Relaxed crystal structures

Ba2MnO2(CO3) (Pmc21), relaxed in r2SCAN:
{"group": "Pmc2_1", "cell": {"a": 7.613, "b": 5.927, "c": 5.898}, "sites": [["Ba", "4c", 0.2328, 0.7416, 0], ["Mn", "2a", 0, 0.2424, -0.0011], ["O", "2a", 0, 0.0013, 0.2494], ["O", "2a", 0, 0.4998, 0.2489], ["C", "2b", 0.5, 0.2643, 0.0342], ["O", "4c", 0.3526, 0.1857, 0.9608], ["O", "2b", 0.5, 0.4215, 0.186]]}

LaMn2CAs (Cmcm), relaxed in r2SCAN:
{"group": "Cmcm", "cell": {"a": 3.922, "b": 11.734, "c": 7.44}, "sites": [["La", "4c", 0, 0.5417, 0.25], ["Mn", "8f", 0, 0.84, 0.0575], ["As", "4c", 0, 0.2653, 0.25], ["C", "4a", 0, 0, 0]]}

CaMnC (P42/mmc), relaxed in r2SCAN:
{"group": "P4_2/mmc", "cell": {"a": 3.847, "c": 7.026}, "sites": [["Ca", "2e", 0, 0, 0.25], ["Mn", "2b", 0.5, 0.5, 0], ["C", "2c", 0, 0.5, 0]]}

Rb3Mn2CAs2 (I4/mmm), relaxed in r2SCAN:
{"group": "I4/mmm", "cell": {"a": 4.384, "c": 44.175}, "sites": [["C", "4e", 0, 0, 0.0143], ["Rb", "4e", 0, 0, 0.4636], ["Rb", "4e", 0, 0, 0.0897], ["As", "4e", 0, 0, 0.3763], ["Mn", "8g", 0, 0.5, 0.1557], ["As", "4e", 0, 0, 0.1877], ["Rb", "4e", 0, 0, 0.2782]]}
